Relaxed surfaces of CrFe7W12O48 (R3)

Miller indices refer to the conventional cell with roughly a = 9.2 Å, c = 48.2 Å. A slab's termination, or an adsorbate's site, needn't be the most stable one. Unless it was free, the lattice is the bulk crystal's, which may come from another functional.

A (10-14) slab (2 Cr, 14 Fe, 96 O and 24 W atoms, net moment 4 μB), relaxed in r2SCAN+U with the first 72 atoms held:
136
Lattice="9.2194 0 0 0 19.2405 0 0 0 28.2165" pbc="T T F"
W 2.591 5.801 9.528
W 2.577 15.411 9.526
W 2.024 0.963 9.56
W 2.017 10.607 9.57
O 5.298 2.998 9.958
O 5.276 12.626 9.966
O 8.898 7.787 10.113
O 8.904 17.408 10.112
O 0.8 1.862 10.465
O 1.619 4.657 10.471
O 0.825 11.542 10.482
O 1.596 14.272 10.466
O 3.361 6.965 10.633
O 3.361 16.567 10.631
O 3.08 0.137 10.728
O 3.079 9.779 10.732
Fe 4.61 8.472 10.949
Fe 0 3.588 10.997
Cr 0 13.235 10.98
Fe 4.61 18.072 10.962
O 6.184 7.277 11.103
O 6.194 16.888 11.115
O 5.831 0.433 11.172
O 5.845 10.062 11.157
W 5.912 2.192 11.411
O 8.277 5.306 11.448
W 7.924 7.042 11.397
W 5.935 11.822 11.4
O 8.295 14.915 11.435
W 7.937 16.651 11.394
O 7.609 2.64 11.635
O 7.636 12.268 11.575
O 4.946 2.705 12.817
O 0.811 3.406 12.789
O 4.998 12.33 12.827
O 0.758 13.059 12.766
O 8.395 7.768 12.941
O 4.284 8.474 12.904
O 8.418 17.377 12.933
O 4.274 18.085 12.917
O 1.617 8.528 14.085
O 1.616 18.158 14.109
W 1.283 4.132 14.331
O 0.928 5.866 14.277
W 3.314 8.976 14.309
W 1.268 13.754 14.309
O 0.949 15.496 14.287
W 3.315 18.599 14.327
O 3.397 10.734 14.549
O 3.394 1.118 14.553
O 3.026 3.901 14.617
O 3.009 13.492 14.575
Fe 0 7.595 14.726
Fe 0 17.21 14.729
Fe 4.61 2.725 14.766
Fe 4.61 12.342 14.768
O 6.141 1.42 15.008
O 6.144 11.043 15.013
O 5.857 4.223 15.102
O 5.822 13.864 15.135
O 7.604 16.134 15.248
O 7.603 6.526 15.27
O 8.427 9.318 15.273
O 8.404 18.926 15.265
O 0.308 3.384 15.616
O 0.295 13.013 15.6
O 3.932 8.172 15.763
O 3.938 17.804 15.783
W 7.186 0.588 16.177
W 6.634 5.38 16.211
W 7.201 10.218 16.179
W 6.626 15.024 16.221
O 5.38 8.58 6.19
O 5.383 18.19 6.2
O 8.794 3.931 6.355
O 8.792 13.542 6.366
O 6.132 4.148 7.42
O 6.133 13.775 7.44
O 5.458 1.471 7.537
O 5.468 11.1 7.533
W 7.883 4.572 7.649
W 5.891 9.339 7.628
W 5.893 18.954 7.636
O 8.131 6.372 7.712
W 7.888 14.19 7.66
O 8.134 15.99 7.712
O 7.686 9.087 7.824
O 7.692 18.712 7.828
Fe 4.696 3.13 8.166
Fe 9.159 7.926 8.24
Fe 4.695 12.748 8.165
Fe 9.16 17.547 8.234
O 1.543 6.681 8.395
O 1.538 16.297 8.392
O 1.206 9.437 8.488
O 1.232 19.039 8.458
O 2.991 2.106 8.598
O 3.736 4.836 8.564
O 2.99 11.72 8.581
O 3.716 14.447 8.557
O 4.963 8.605 8.982
O 4.973 18.22 8.994
O 8.475 3.826 9.167
O 8.484 13.451 9.18
O 0.756 7.351 16.552
O 0.717 16.988 16.563
O 4.233 2.577 16.729
O 4.227 12.2 16.73
O 6.232 9.077 17.144
O 6.192 18.699 17.13
O 5.49 6.344 17.174
O 5.481 16 17.169
O 7.98 1.75 17.277
O 7.68 4.502 17.347
O 7.984 11.392 17.274
O 7.675 14.146 17.357
Fe 0.052 3.256 17.494
Fe 0.056 12.89 17.482
Cr 4.538 17.68 17.547
Fe 4.524 8.055 17.561
O 1.51 2.091 17.904
O 1.513 11.708 17.893
O 1.093 4.811 18.006
O 1.105 14.43 17.988
O 3.703 0.061 18.13
W 3.307 1.825 18.075
W 1.342 6.61 18.074
W 3.31 11.464 18.087
W 1.344 16.233 18.062
O 3.747 9.706 18.183
O 3.094 16.66 18.249
O 3.094 7.03 18.308
O 0.427 7.252 19.365
O 0.459 16.859 19.382
O 3.839 2.543 19.527
O 3.819 12.228 19.523

A (10-14) slab (2 Cr, 14 Fe, 96 O and 24 W atoms, net moment 4 μB), relaxed in r2SCAN+U with the first 40 atoms held:
136
Lattice="9.2194 0 0 0 19.2405 0 0 0 28.2165" pbc="T T F"
O 3.839 2.543 6.189
O 3.819 12.228 6.194
O 0.459 16.859 6.335
O 0.427 7.252 6.352
O 3.094 7.03 7.409
O 3.747 9.706 7.533
O 3.094 16.66 7.468
O 3.703 0.061 7.586
W 3.307 1.825 7.642
W 1.342 6.61 7.642
W 3.31 11.464 7.629
O 1.093 4.811 7.711
O 1.105 14.43 7.728
W 1.344 16.233 7.655
O 1.51 2.091 7.813
O 1.513 11.708 7.823
Fe 0.052 3.256 8.222
Fe 4.524 8.055 8.156
Fe 0.056 12.89 8.235
Cr 4.538 17.68 8.17
O 7.98 1.75 8.44
O 7.68 4.502 8.37
O 7.984 11.392 8.442
O 7.675 14.146 8.36
O 5.49 6.344 8.543
O 5.481 16 8.548
O 6.232 9.077 8.573
O 6.192 18.699 8.587
O 4.233 2.577 8.988
O 4.227 12.2 8.987
O 0.756 7.351 9.165
O 0.717 16.988 9.154
W 7.186 0.588 9.54
W 6.634 5.38 9.506
W 7.201 10.218 9.538
W 6.626 15.024 9.495
O 3.938 17.804 9.933
O 3.932 8.172 9.954
O 0.308 3.384 10.101
O 0.295 13.013 10.116
O 8.433 9.314 10.426
O 8.407 18.92 10.439
O 7.628 6.486 10.463
O 7.617 16.107 10.483
O 5.789 4.266 10.609
O 5.777 13.897 10.579
O 6.141 1.42 10.707
O 6.141 11.037 10.705
Fe 4.593 2.724 10.903
Fe 0.011 7.58 10.945
Fe 4.599 12.337 10.903
Fe 0.007 17.197 10.948
O 3.383 1.102 11.226
O 3.004 3.9 11.159
O 3.389 10.719 11.235
O 2.997 13.498 11.18
W 1.267 4.116 11.441
W 3.298 8.963 11.439
W 3.3 18.587 11.42
O 0.916 5.844 11.527
W 1.262 13.738 11.455
O 0.937 15.471 11.519
O 1.6 8.532 11.644
O 1.6 18.159 11.617
O 8.314 7.799 12.7
O 8.346 17.404 12.721
O 5.003 2.703 12.849
O 5.05 12.342 12.844
O 4.193 8.451 12.883
O 4.184 18.07 12.87
O 0.812 3.374 12.977
O 0.789 13.015 12.995
O 7.641 2.583 14.09
O 8.234 5.297 14.123
O 7.667 12.226 14.142
O 8.27 14.903 14.15
W 7.862 7.023 14.215
W 7.877 16.627 14.229
W 5.932 2.169 14.258
W 5.956 11.805 14.268
O 5.821 0.416 14.491
O 6.133 7.244 14.549
O 5.84 10.051 14.49
O 6.141 16.84 14.53
Fe 9.189 3.62 14.785
Cr 9.2 13.265 14.774
Fe 4.595 8.481 14.872
Fe 4.596 18.07 14.862
O 3.101 0.18 15.148
O 3.102 9.84 15.12
O 1.53 4.774 15.302
O 3.394 6.953 15.287
O 1.52 14.369 15.309
O 3.402 16.538 15.268
O 0.865 1.966 15.424
O 0.87 11.639 15.408
O 8.859 7.785 15.495
O 8.841 17.408 15.52
O 5.263 3.013 15.684
O 5.253 12.636 15.684
W 2.046 1 16.324
W 2.523 5.813 16.34
W 2.04 10.651 16.297
W 2.523 15.413 16.333
O 8.371 3.899 16.534
O 8.389 13.534 16.513
O 5.04 8.628 16.777
O 5.055 18.221 16.769
O 3.027 2.082 17.338
O 3.629 4.78 17.269
O 1.203 9.431 17.287
O 3.026 11.703 17.338
O 3.626 14.394 17.278
O 1.213 19.035 17.335
Fe 9.114 7.944 17.386
O 1.474 16.317 17.446
Fe 9.117 17.556 17.413
Fe 4.717 3.134 17.518
O 1.462 6.7 17.46
Fe 4.72 12.752 17.525
O 7.99 6.459 17.924
O 7.747 9.17 17.895
O 7.749 18.779 17.916
W 7.827 14.262 18.049
O 8.023 16.063 17.961
O 5.558 1.518 18.148
W 7.805 4.661 18.058
W 5.961 9.389 18.124
W 5.958 18.998 18.119
O 5.562 11.15 18.173
O 6.073 4.206 18.321
O 6.087 13.826 18.3
O 8.768 4.08 19.342
O 8.78 13.645 19.325
O 5.468 8.658 19.584
O 5.449 18.282 19.58

A (10-14) slab with H2O added as an adsorbate (2 Cr, 14 Fe, 2 H, 97 O and 24 W atoms, net moment 4 μB), relaxed in r2SCAN+U with the first 40 atoms held:
139
Lattice="9.2194 0 0 0 19.2405 0 0 0 28.2165" pbc="T T F"
O 3.839 2.543 6.189
O 3.819 12.228 6.194
O 0.459 16.859 6.335
O 0.427 7.252 6.352
O 3.094 7.03 7.409
O 3.747 9.706 7.533
O 3.094 16.66 7.468
O 3.703 0.061 7.586
W 3.307 1.825 7.642
W 1.342 6.61 7.642
W 3.31 11.464 7.629
O 1.093 4.811 7.711
O 1.105 14.43 7.728
W 1.344 16.233 7.655
O 1.51 2.091 7.813
O 1.513 11.708 7.823
Fe 0.052 3.256 8.222
Fe 4.524 8.055 8.156
Fe 0.056 12.89 8.235
Cr 4.538 17.68 8.17
O 7.98 1.75 8.44
O 7.68 4.502 8.37
O 7.984 11.392 8.442
O 7.675 14.146 8.36
O 5.49 6.344 8.543
O 5.481 16 8.548
O 6.232 9.077 8.573
O 6.192 18.699 8.587
O 4.233 2.577 8.988
O 4.227 12.2 8.987
O 0.756 7.351 9.165
O 0.717 16.988 9.154
W 7.186 0.588 9.54
W 6.634 5.38 9.506
W 7.201 10.218 9.538
W 6.626 15.024 9.495
O 3.938 17.804 9.933
O 3.932 8.172 9.954
O 0.308 3.384 10.101
O 0.295 13.013 10.116
O 7.634 6.488 10.447
O 8.425 9.312 10.438
O 8.411 18.924 10.436
O 7.617 16.108 10.484
O 5.79 4.267 10.613
O 5.777 13.897 10.578
O 6.14 1.419 10.707
O 6.142 11.041 10.703
Fe 4.595 2.726 10.895
Fe 4.6 12.338 10.904
Fe 0.009 17.201 10.945
Fe 0.011 7.577 10.954
O 3.379 1.102 11.219
O 3.002 3.886 11.176
O 3.4 10.715 11.246
O 2.997 13.503 11.17
W 1.263 4.116 11.441
W 3.306 8.958 11.447
W 3.305 18.589 11.422
O 0.931 5.846 11.514
W 1.264 13.744 11.451
O 0.937 15.476 11.513
O 1.607 18.154 11.625
O 1.605 8.53 11.652
O 8.296 7.704 12.7
O 8.343 17.431 12.716
O 5.017 2.696 12.834
O 5.05 12.378 12.848
O 4.212 8.445 12.886
O 4.2 18.092 12.875
O 0.771 3.387 12.971
O 0.803 13.03 13
O 7.677 12.266 14.132
O 8.29 14.938 14.144
O 7.619 2.674 14.154
W 7.884 16.658 14.227
W 5.922 2.203 14.268
O 8.306 5.365 14.325
W 7.947 7.108 14.317
W 5.962 11.868 14.279
O 5.849 0.449 14.518
O 5.814 10.126 14.544
O 6.148 16.861 14.539
O 6.22 7.408 14.649
Fe 0.01 3.646 14.807
Cr 9.211 13.297 14.776
Fe 4.602 8.512 14.878
Fe 4.615 18.098 14.866
O 3.13 0.206 15.148
O 3.088 9.877 15.056
O 1.653 4.714 15.241
O 3.425 6.97 15.311
O 9.109 8.015 15.337
O 1.539 14.393 15.319
O 3.408 16.578 15.283
O 0.865 1.936 15.367
O 0.858 11.669 15.418
O 8.847 17.447 15.515
O 5.185 3.06 15.654
O 5.295 12.729 15.697
W 2.051 1.021 16.304
W 2.517 5.82 16.321
W 2.068 10.692 16.264
W 2.526 15.451 16.344
O 8.393 13.599 16.511
O 8.58 3.838 16.664
O 4.902 8.723 16.836
O 5.065 18.267 16.783
O 7.702 6.584 17.086
O 2.998 2.136 17.318
O 3.589 4.834 17.345
O 1.333 6.66 17.35
Fe 9.126 8.095 17.303
O 1.289 9.487 17.318
O 7.715 9.456 17.307
O 3.07 11.766 17.267
O 3.633 14.453 17.31
O 1.227 19.063 17.333
O 1.461 16.351 17.445
Fe 9.114 17.607 17.406
Fe 4.686 3.19 17.492
Fe 4.734 12.821 17.527
W 7.745 4.935 17.812
O 7.755 18.852 17.906
W 6.053 9.503 17.973
O 8.018 16.127 17.972
O 5.55 1.595 18.137
W 7.842 14.323 18.051
W 5.965 19.073 18.116
O 6.092 4.308 18.161
O 5.545 11.213 18.243
O 6.106 13.882 18.315
O 8.634 5.073 19.285
O 8.804 13.708 19.322
O 8.883 7.843 19.355
O 6.129 8.628 19.462
H 8.973 6.895 19.588
H 7.98 8.102 19.637
O 5.471 18.37 19.588

A (10-14) slab with H2O added as an adsorbate (2 Cr, 14 Fe, 2 H, 97 O and 24 W atoms, net moment 4 μB), relaxed in r2SCAN+U with the first 40 atoms held:
139
Lattice="9.2194 0 0 0 19.2405 0 0 0 28.2165" pbc="T T F"
O 5.38 8.58 6.189
O 5.383 18.19 6.2
O 8.794 3.931 6.355
O 8.792 13.542 6.365
O 6.132 4.148 7.42
O 6.133 13.775 7.44
O 5.458 1.471 7.536
O 5.468 11.1 7.533
W 7.883 4.572 7.649
W 5.891 9.339 7.628
W 5.893 18.954 7.636
O 8.131 6.372 7.712
W 7.888 14.19 7.66
O 8.134 15.99 7.712
O 7.686 9.087 7.824
O 7.692 18.712 7.828
Fe 4.696 3.13 8.166
Fe 9.159 7.926 8.24
Fe 4.695 12.748 8.165
Fe 9.16 17.547 8.234
O 1.543 6.681 8.395
O 1.538 16.297 8.392
O 1.206 9.437 8.488
O 1.232 19.039 8.458
O 2.991 2.106 8.597
O 3.736 4.836 8.564
O 2.99 11.72 8.581
O 3.716 14.447 8.556
O 4.963 8.605 8.982
O 4.973 18.22 8.994
O 8.475 3.826 9.167
O 8.484 13.451 9.18
W 2.591 5.801 9.528
W 2.577 15.411 9.526
W 2.024 0.963 9.56
W 2.017 10.607 9.57
O 5.298 2.998 9.958
O 5.276 12.626 9.966
O 8.898 7.787 10.112
O 8.904 17.408 10.111
O 0.802 1.871 10.46
O 1.589 4.697 10.474
O 0.811 11.55 10.452
O 1.576 14.303 10.479
O 3.429 6.923 10.628
O 3.429 16.523 10.626
O 3.081 0.134 10.725
O 3.081 9.786 10.736
Fe 4.621 8.475 10.897
Fe 4.623 18.075 10.922
Fe 9.204 3.607 10.963
Cr 9.215 13.245 10.954
O 6.204 7.291 11.171
O 5.859 10.076 11.209
O 6.22 16.892 11.169
O 5.82 0.459 11.253
W 7.938 7.058 11.45
W 5.947 11.831 11.429
W 7.955 16.658 11.443
W 5.91 2.217 11.457
O 8.268 5.327 11.523
O 8.311 14.927 11.503
O 7.647 12.27 11.587
O 7.61 2.648 11.664
O 0.897 3.483 12.72
O 0.846 13.002 12.697
O 4.215 8.475 12.844
O 4.989 2.738 12.886
O 5.072 12.324 12.895
O 4.229 18.033 12.887
O 8.423 7.791 12.982
O 8.426 17.385 12.981
O 1.595 8.509 14.134
O 1.603 18.141 14.144
W 1.332 13.73 14.223
O 0.947 15.451 14.188
W 1.239 4.078 14.338
O 0.912 5.827 14.328
W 3.292 8.976 14.263
W 3.32 18.52 14.327
O 3.36 10.732 14.489
O 3.073 13.526 14.513
O 3.466 1.016 14.603
O 2.96 3.738 14.671
Fe 9.207 7.547 14.806
Fe 0.014 17.157 14.806
Fe 4.611 2.696 14.882
Fe 4.6 12.305 14.869
O 6.166 1.387 15.048
O 6.076 10.955 15.153
O 0.043 3.198 15.342
O 5.761 4.251 15.312
O 7.575 6.473 15.27
O 5.804 13.818 15.316
O 7.635 16.025 15.291
O 8.354 9.25 15.382
O 8.362 18.818 15.412
O 0.371 12.915 15.499
O 4.014 8.137 15.67
O 3.971 17.635 15.745
W 7.142 0.539 16.262
W 6.689 5.375 16.337
W 7.16 10.159 16.315
W 6.687 14.967 16.349
O 0.778 16.855 16.581
O 0.652 7.373 16.664
O 4.327 2.468 16.847
O 4.123 12.127 16.78
O 1.489 4.616 17.071
O 6.109 18.685 17.211
O 1.492 1.756 17.25
Fe 0.072 3.105 17.311
O 6.215 9.049 17.336
O 7.969 11.373 17.337
O 5.586 15.971 17.315
O 7.916 1.705 17.364
O 7.854 4.521 17.376
O 5.623 6.366 17.359
Fe 0.108 12.807 17.391
O 7.791 14.098 17.441
Fe 4.523 8.005 17.506
Cr 4.522 17.59 17.547
W 1.467 6.263 17.81
W 3.146 1.658 17.931
O 1.442 11.545 17.926
O 1.257 14.267 17.906
W 3.234 11.342 18.131
W 1.405 16.069 18.066
O 3.614 19.17 18.149
O 3.126 6.869 18.17
O 3.659 9.581 18.181
O 3.136 16.526 18.291
O 0.575 6.13 19.282
O 0.355 3.339 19.363
O 0.482 16.604 19.401
O 3.065 2.474 19.453
H 1.26 3.072 19.63
H 0.269 4.284 19.609
O 3.73 12.074 19.589

A (10-14) slab with H2O added as an adsorbate (2 Cr, 14 Fe, 2 H, 97 O and 24 W atoms, net moment 4 μB), relaxed in r2SCAN+U with the first 40 atoms held:
139
Lattice="9.2194 0 0 0 19.2405 0 0 0 28.2165" pbc="T T F"
O 5.38 8.58 6.189
O 5.383 18.19 6.2
O 8.794 3.931 6.355
O 8.792 13.542 6.365
O 6.132 4.148 7.42
O 6.133 13.775 7.44
O 5.458 1.471 7.536
O 5.468 11.1 7.533
W 7.883 4.572 7.649
W 5.891 9.339 7.628
W 5.893 18.954 7.636
O 8.131 6.372 7.712
W 7.888 14.19 7.66
O 8.134 15.99 7.712
O 7.686 9.087 7.824
O 7.692 18.712 7.828
Fe 4.696 3.13 8.166
Fe 9.159 7.926 8.24
Fe 4.695 12.748 8.165
Fe 9.16 17.547 8.234
O 1.543 6.681 8.395
O 1.538 16.297 8.392
O 1.206 9.437 8.488
O 1.232 19.039 8.458
O 2.991 2.106 8.597
O 3.736 4.836 8.564
O 2.99 11.72 8.581
O 3.716 14.447 8.556
O 4.963 8.605 8.982
O 4.973 18.22 8.994
O 8.475 3.826 9.167
O 8.484 13.451 9.18
W 2.591 5.801 9.528
W 2.577 15.411 9.526
W 2.024 0.963 9.56
W 2.017 10.607 9.57
O 5.298 2.998 9.958
O 5.276 12.626 9.966
O 8.898 7.787 10.112
O 8.904 17.408 10.111
O 0.788 1.866 10.442
O 1.596 4.698 10.492
O 0.823 11.555 10.465
O 1.569 14.305 10.466
O 3.43 6.924 10.623
O 3.429 16.523 10.629
O 3.083 0.141 10.727
O 3.08 9.78 10.734
Fe 9.203 3.601 10.949
Fe 4.624 8.479 10.906
Fe 4.622 18.073 10.913
Cr 9.217 13.256 10.964
O 6.203 7.274 11.147
O 5.842 0.452 11.225
O 5.853 10.08 11.221
O 6.222 16.908 11.196
W 5.917 2.205 11.448
W 7.934 7.052 11.446
W 5.943 11.837 11.436
W 7.961 16.666 11.448
O 8.282 5.323 11.53
O 8.301 14.933 11.496
O 7.644 12.278 11.597
O 7.612 2.647 11.659
O 0.888 3.349 12.707
O 0.86 13.106 12.707
O 5.003 2.697 12.891
O 4.235 8.444 12.864
O 5.053 12.339 12.889
O 4.211 18.087 12.864
O 8.375 7.786 12.991
O 8.479 17.394 12.971
O 0.931 5.835 14.138
O 1.574 8.531 14.065
W 1.323 4.116 14.227
O 1.642 18.078 14.234
W 3.281 8.94 14.271
W 1.244 13.674 14.325
W 3.339 18.556 14.327
O 0.874 15.413 14.358
O 3.403 10.682 14.54
O 3.395 1.069 14.571
O 3.055 3.904 14.564
O 2.985 13.387 14.607
Fe 0.011 7.541 14.789
Fe 9.203 17.151 14.821
Fe 4.602 2.697 14.881
Fe 4.604 12.298 14.869
O 6.108 1.366 15.137
O 6.113 10.935 15.085
O 7.53 16.107 15.221
O 5.802 4.221 15.291
O 7.649 6.415 15.335
O 0.105 12.741 15.347
O 5.787 13.832 15.302
O 8.379 9.198 15.439
O 8.36 18.87 15.364
O 0.326 3.337 15.498
O 3.909 8.079 15.709
O 4.12 17.691 15.691
W 7.167 0.541 16.299
W 7.139 10.134 16.293
W 6.694 14.987 16.307
W 6.677 5.345 16.359
O 0.84 7.223 16.534
O 0.578 16.942 16.693
O 4.17 2.54 16.801
O 4.285 12.096 16.825
O 1.517 14.204 17.073
O 7.979 1.731 17.345
O 5.565 6.337 17.326
O 6.155 9.022 17.273
O 1.485 11.326 17.325
Fe 0.085 12.705 17.314
O 7.895 14.16 17.327
O 5.621 15.955 17.347
O 6.199 18.668 17.297
Fe 0.096 3.192 17.394
O 7.892 11.342 17.361
O 7.758 4.454 17.455
Fe 4.482 7.98 17.533
Cr 4.571 17.592 17.511
W 1.47 15.855 17.804
O 1.455 1.946 17.878
O 1.223 4.667 17.932
W 3.155 11.299 17.971
O 3.621 19.169 18.035
W 3.241 1.693 18.088
W 1.388 6.468 18.065
O 3.122 16.5 18.096
O 3.686 9.597 18.243
O 3.114 6.928 18.347
O 0.409 7.044 19.341
O 0.636 15.704 19.31
O 0.339 12.965 19.36
O 3.08 12.177 19.458
O 3.734 2.321 19.595
H 1.241 12.697 19.633
H 0.266 13.918 19.59

A (10-14) slab with H2O added as an adsorbate (2 Cr, 14 Fe, 2 H, 97 O and 24 W atoms, net moment 4 μB), relaxed in r2SCAN+U with the first 40 atoms held:
139
Lattice="9.2194 0 0 0 19.2405 0 0 0 28.2165" pbc="T T F"
O 3.839 2.543 6.189
O 3.819 12.228 6.194
O 0.459 16.859 6.335
O 0.427 7.252 6.352
O 3.094 7.03 7.409
O 3.747 9.706 7.533
O 3.094 16.66 7.468
O 3.703 0.061 7.586
W 3.307 1.825 7.642
W 1.342 6.61 7.642
W 3.31 11.464 7.629
O 1.093 4.811 7.711
O 1.105 14.43 7.728
W 1.344 16.233 7.655
O 1.51 2.091 7.813
O 1.513 11.708 7.823
Fe 0.052 3.256 8.222
Fe 4.524 8.055 8.156
Fe 0.056 12.89 8.235
Cr 4.538 17.68 8.17
O 7.98 1.75 8.44
O 7.68 4.502 8.37
O 7.984 11.392 8.442
O 7.675 14.146 8.36
O 5.49 6.344 8.543
O 5.481 16 8.548
O 6.232 9.077 8.573
O 6.192 18.699 8.587
O 4.233 2.577 8.988
O 4.227 12.2 8.987
O 0.756 7.351 9.165
O 0.717 16.988 9.154
W 7.186 0.588 9.54
W 6.634 5.38 9.506
W 7.201 10.218 9.538
W 6.626 15.024 9.495
O 3.938 17.804 9.933
O 3.932 8.172 9.954
O 0.308 3.384 10.101
O 0.295 13.013 10.116
O 8.435 9.315 10.422
O 8.409 18.922 10.436
O 7.628 6.487 10.46
O 7.617 16.109 10.483
O 5.79 4.266 10.611
O 5.78 13.896 10.581
O 6.138 1.419 10.706
O 6.147 11.041 10.711
Fe 4.592 2.725 10.899
Fe 0.012 7.582 10.944
Fe 4.607 12.336 10.926
Fe 0.01 17.197 10.947
O 3.362 1.113 11.2
O 3.005 3.907 11.159
O 2.999 13.496 11.173
O 3.41 10.711 11.258
W 1.267 4.117 11.441
W 3.302 8.954 11.444
W 1.265 13.736 11.449
W 3.299 18.599 11.412
O 0.913 5.844 11.528
O 0.934 15.469 11.524
O 1.599 8.533 11.644
O 1.606 18.152 11.625
O 8.3 7.796 12.692
O 8.352 17.425 12.719
O 4.994 2.68 12.847
O 4.195 8.408 12.875
O 5.02 12.37 12.889
O 4.208 18.114 12.858
O 0.815 3.376 12.979
O 0.782 12.983 12.97
O 7.633 2.603 14.086
O 8.246 5.305 14.136
O 8.265 14.894 14.087
W 7.859 7.028 14.214
O 7.639 12.234 14.168
W 7.875 16.615 14.207
W 5.928 2.179 14.264
W 5.928 11.806 14.312
O 5.836 0.429 14.529
O 5.825 10.04 14.469
O 6.14 16.838 14.511
O 6.132 7.237 14.561
Cr 9.196 13.262 14.737
Fe 9.193 3.62 14.786
Fe 4.606 18.079 14.846
Fe 4.592 8.48 14.86
O 3.11 0.195 15.145
O 3.065 9.801 15.061
O 1.539 14.357 15.242
O 3.391 16.558 15.187
O 1.532 4.766 15.314
O 3.4 6.943 15.309
O 0.859 1.958 15.425
O 0.836 11.624 15.374
O 8.858 7.81 15.482
O 8.838 17.353 15.523
O 5.249 3.043 15.674
O 5.262 12.557 15.781
W 2.015 10.627 16.241
W 2.047 0.998 16.322
W 2.543 15.412 16.255
W 2.517 5.809 16.356
O 8.37 3.882 16.539
O 8.432 13.601 16.479
O 5.021 8.661 16.774
O 5.038 18.188 16.766
O 3.673 14.418 17.192
O 3.021 2.082 17.343
O 3.618 4.78 17.297
O 1.187 9.428 17.272
O 3.006 11.679 17.258
O 1.224 19.02 17.329
Fe 9.101 7.949 17.372
O 1.5 16.295 17.391
Fe 9.139 17.537 17.405
Fe 4.712 3.133 17.511
O 1.443 6.7 17.464
Fe 4.693 12.766 17.678
O 7.962 6.46 17.88
O 7.732 9.169 17.913
O 7.748 18.76 17.865
W 7.796 4.664 18.049
O 5.567 1.508 18.102
W 5.943 9.366 18.147
W 7.918 14.249 18.059
O 8.094 16.054 18.057
W 5.962 18.987 18.089
O 6.068 4.196 18.326
O 5.53 11.115 18.292
O 6.193 13.793 18.312
O 8.766 4.122 19.346
O 8.924 13.569 19.274
O 5.453 8.581 19.585
O 3.762 12.946 19.609
H 2.799 13.006 19.58
O 5.473 18.293 19.569
H 3.975 12.186 20.164

A (10-14) slab with H2O added as an adsorbate (2 Cr, 14 Fe, 2 H, 97 O and 24 W atoms, net moment 4 μB), relaxed in r2SCAN+U with the first 40 atoms held:
139
Lattice="9.2194 0 0 0 19.2405 0 0 0 28.2165" pbc="T T F"
O 3.839 2.543 6.189
O 3.819 12.228 6.194
O 0.459 16.859 6.335
O 0.427 7.252 6.352
O 3.094 7.03 7.409
O 3.747 9.706 7.533
O 3.094 16.66 7.468
O 3.703 0.061 7.586
W 3.307 1.825 7.642
W 1.342 6.61 7.642
W 3.31 11.464 7.629
O 1.093 4.811 7.711
O 1.105 14.43 7.728
W 1.344 16.233 7.655
O 1.51 2.091 7.813
O 1.513 11.708 7.823
Fe 0.052 3.256 8.222
Fe 4.524 8.055 8.156
Fe 0.056 12.89 8.235
Cr 4.538 17.68 8.17
O 7.98 1.75 8.44
O 7.68 4.502 8.37
O 7.984 11.392 8.442
O 7.675 14.146 8.36
O 5.49 6.344 8.543
O 5.481 16 8.548
O 6.232 9.077 8.573
O 6.192 18.699 8.587
O 4.233 2.577 8.988
O 4.227 12.2 8.987
O 0.756 7.351 9.165
O 0.717 16.988 9.154
W 7.186 0.588 9.54
W 6.634 5.38 9.506
W 7.201 10.218 9.538
W 6.626 15.024 9.495
O 3.938 17.804 9.933
O 3.932 8.172 9.954
O 0.308 3.384 10.101
O 0.295 13.013 10.116
O 8.436 9.316 10.423
O 8.407 18.92 10.437
O 7.627 6.488 10.462
O 7.616 16.108 10.483
O 5.791 4.266 10.611
O 5.78 13.895 10.581
O 6.142 1.422 10.709
O 6.138 11.034 10.705
Fe 4.597 2.722 10.919
Fe 0.012 7.58 10.944
Fe 4.598 12.339 10.9
Fe 0.008 17.199 10.948
O 3.381 1.105 11.223
O 3.003 3.902 11.158
O 3.367 10.73 11.208
O 3.001 13.508 11.175
W 1.266 4.115 11.439
W 3.294 8.975 11.429
W 3.3 18.59 11.419
O 0.911 5.842 11.531
W 1.266 13.739 11.452
O 0.935 15.471 11.518
O 1.601 18.158 11.619
O 1.602 8.526 11.651
O 8.306 7.814 12.693
O 8.354 17.407 12.724
O 5.04 12.315 12.845
O 4.967 2.706 12.883
O 4.211 8.491 12.867
O 4.189 18.076 12.867
O 0.8 3.352 12.962
O 0.802 13.012 12.994
O 7.593 2.611 14.131
O 8.235 5.296 14.079
O 7.669 12.222 14.121
O 8.261 14.891 14.128
W 7.852 7.015 14.195
W 7.873 16.617 14.222
W 5.885 2.184 14.312
W 5.962 11.795 14.266
O 5.801 0.423 14.527
O 6.121 7.227 14.531
O 5.867 10.041 14.505
O 6.138 16.837 14.514
Fe 9.178 3.609 14.754
Fe 4.6 8.487 14.85
Cr 9.197 13.263 14.765
Fe 4.594 18.072 14.86
O 3.086 0.169 15.143
O 3.124 9.875 15.119
O 3.347 6.998 15.197
O 3.391 16.531 15.244
O 1.543 4.751 15.26
O 1.507 14.369 15.318
O 0.82 1.942 15.395
O 0.866 11.638 15.411
O 8.847 7.757 15.489
O 8.832 17.374 15.53
O 5.265 12.629 15.683
O 5.22 2.995 15.75
W 2.013 0.992 16.299
W 2.532 5.827 16.264
W 2.045 10.659 16.297
W 2.528 15.411 16.325
O 8.392 3.952 16.514
O 8.367 13.527 16.495
O 5.033 8.591 16.767
O 5.043 18.168 16.773
O 3.693 4.851 17.175
O 2.964 2.097 17.311
O 1.218 9.418 17.275
O 3.017 11.714 17.348
O 3.645 14.392 17.258
O 1.191 19.032 17.328
O 1.472 6.68 17.419
Fe 9.131 7.938 17.368
Fe 9.12 17.534 17.419
Fe 4.722 12.745 17.518
O 1.493 16.318 17.45
Fe 4.68 3.14 17.657
O 7.747 9.163 17.856
O 7.739 18.736 17.93
O 8.026 6.464 17.981
O 8.049 16.028 17.994
O 5.566 1.483 18.113
W 7.868 4.662 18.068
W 5.961 9.363 18.103
W 7.833 14.23 18.052
W 5.947 18.964 18.113
O 5.546 11.119 18.159
O 6.092 13.799 18.316
O 6.148 4.196 18.366
O 8.892 4.059 19.307
O 8.796 13.58 19.305
H 2.804 3.4 19.555
O 3.768 3.357 19.589
O 5.492 8.621 19.568
O 5.426 18.276 19.586
H 4.059 4.159 20.041
